Relaxed surfaces of TlHf2In11B14O42 (R-3)

Miller indices refer to the conventional cell with roughly a = 4.9 Å, c = 112.6 Å. A slab's termination, or an adsorbate's site, needn't be the most stable one. Unless it was free, the lattice is the bulk crystal's, which may come from another functional.

A (0001) slab (14 B, 2 Hf, 11 In, 42 O and 1 Tl atoms), relaxed in r2SCAN with the first 54 atoms held:
70
Lattice="4.8575 0 0 -2.4287 4.2067 0 0 0 50.4254" pbc="T T F"
B 0 0 12.12
O 3.477 0.045 12.12
O 0.729 1.173 12.12
O 3.08 2.989 12.12
In 0 2.804 13.389
O 1.743 0.207 14.682
B 2.429 1.402 14.68
O 3.807 1.406 14.682
O 1.737 2.594 14.682
In 0 0 15.968
O 0.689 1.611 17.256
O -1.378 2.805 17.256
B 0 2.804 17.255
O 0.689 3.997 17.256
In 2.429 1.402 18.543
B 0 0 19.831
O 1.378 0 19.831
O -0.689 1.193 19.831
O 1.74 3.014 19.831
In 0 2.804 21.118
O 3.118 0.209 22.406
O 1.051 1.402 22.406
B 2.429 1.402 22.406
O 3.118 2.595 22.406
In 0 0 23.693
O -0.689 1.611 24.981
B 0 2.804 24.981
O 1.378 2.804 24.981
O -0.689 3.998 24.981
In 2.429 1.402 26.268
B 0 0 27.556
O 3.48 0 27.556
O 0.689 1.193 27.556
O -1.74 3.014 27.556
In 0 2.804 28.843
O 1.74 0.209 30.131
B 2.429 1.402 30.131
O 3.806 1.402 30.131
O 1.74 2.595 30.131
In 0 0 31.418
O 0.689 1.611 32.706
O -1.378 2.804 32.706
B 0 2.804 32.706
O 0.689 3.998 32.706
In 2.429 1.402 33.993
B 0 0 35.281
O 1.378 0 35.28
O -0.689 1.193 35.28
O 1.74 3.014 35.28
In 0 2.804 36.568
O 3.121 0.21 37.855
O 1.051 1.399 37.855
B 2.429 1.402 37.856
O 3.115 2.598 37.855
Tl 0 0 7.648
O -0.799 1.694 9.63
O 1.361 2.668 9.63
B 0 2.804 9.617
O -0.562 4.051 9.63
Hf 2.429 1.402 10.753
In 0 0 39.171
O -0.739 1.639 40.407
O 1.379 2.747 40.407
B 0 2.804 40.414
O -0.64 4.028 40.407
Hf 2.429 1.402 41.838
B 0 0 42.948
O 3.509 0.138 42.893
O 0.794 1.098 42.893
O 2.983 2.97 42.893
